Relaxed structures from a DFT study of gaseous C6HF5; name: pentafluorobenzene

They can include metastable forms and fragments. An ion may have rearranged or come apart. Learned potentials proposed many of the starting structures.

The neutral form of the molecule with SMILES Fc1cc(F)c(F)c(F)c1F (6 C, 5 F and 1 H atoms, singlet), relaxed in ωB97X-D3(BJ):
12
pbc="F F F"
F -1.757 -2.079 0.033
C -0.91 -1.046 0.017
C -1.398 0.248 0.038
C -0.495 1.295 0.023
F -0.935 2.556 0.043
C 0.872 1.068 -0.014
F 1.733 2.085 -0.028
C 1.341 -0.238 -0.037
F 2.65 -0.47 -0.074
C 0.451 -1.303 -0.022
F 0.91 -2.553 -0.045
H -2.463 0.437 0.067

The cation of the molecule with SMILES Fc1cc(F)c(F)c(F)c1F (6 C, 5 F and 1 H atoms, charge +1, doublet), relaxed in ωB97X-D3(BJ):
12
pbc="F F F"
F -1.705 -2.066 0.027
C -0.935 -1.026 0.016
C -1.449 0.252 0.046
C -0.532 1.281 0.031
F -0.906 2.52 0.055
C 0.898 1.048 -0.015
F 1.684 2.073 -0.026
C 1.4 -0.244 -0.045
F 2.688 -0.469 -0.085
C 0.489 -1.29 -0.03
F 0.884 -2.519 -0.055
H -2.516 0.439 0.081

The anion of the molecule with SMILES Fc1cc(F)c(F)c(F)c1F (6 C, 5 F and 1 H atoms, charge -1, doublet), relaxed in ωB97X-D3(BJ):
12
pbc="F F F"
F -1.761 -2.095 -0.033
C -0.882 -1.048 0.016
C -1.404 0.244 0.136
C -0.475 1.285 0.032
F -0.948 2.567 -0.002
C 0.868 1.064 -0.104
F 1.698 2.137 -0.321
C 1.405 -0.244 -0.173
F 2.616 -0.461 0.561
C 0.456 -1.293 -0.121
F 0.874 -2.581 -0.353
H -2.447 0.424 0.361

The neutral form of the molecule with SMILES Fc1[c]cc(F)c(F)c1F (6 C, 4 F and 1 H atoms, doublet), relaxed in ωB97X-D3(BJ):
11
pbc="F F F"
F 2.707 -0.919 0.055
C 1.412 -0.602 0.022
C 0.413 -1.53 -0.071
C -0.93 -1.267 -0.11
C -1.289 0.072 -0.048
F -2.576 0.431 -0.078
C -0.324 1.068 0.047
F -0.684 2.349 0.103
C 1.025 0.735 0.084
F 1.937 1.698 0.18
H -1.69 -2.035 -0.184

The cation of the molecule with SMILES Fc1[c]cc(F)c(F)c1F (6 C, 4 F and 1 H atoms, charge +1, triplet), relaxed in ωB97X-D3(BJ):
11
pbc="F F F"
F 2.644 -0.924 0.024
C 1.406 -0.574 0.008
C 0.374 -1.545 -0.085
C -0.95 -1.308 -0.11
C -1.287 0.056 -0.038
F -2.517 0.441 -0.055
C -0.286 1.099 0.057
F -0.694 2.328 0.117
C 1.054 0.787 0.084
F 1.974 1.711 0.177
H -1.719 -2.071 -0.18

The anion of the molecule with SMILES Fc1[c]cc(F)c(F)c1F (6 C, 4 F and 1 H atoms, charge -1, singlet), relaxed in ωB97X-D3(BJ):
11
pbc="F F F"
F 2.713 -0.865 0.068
C 1.349 -0.623 0.024
C 0.459 -1.665 -0.07
C -0.888 -1.258 -0.104
C -1.273 0.071 -0.05
F -2.591 0.434 -0.086
C -0.329 1.079 0.043
F -0.694 2.384 0.095
C 1.011 0.722 0.081
F 1.938 1.71 0.176
H -1.695 -1.989 -0.177
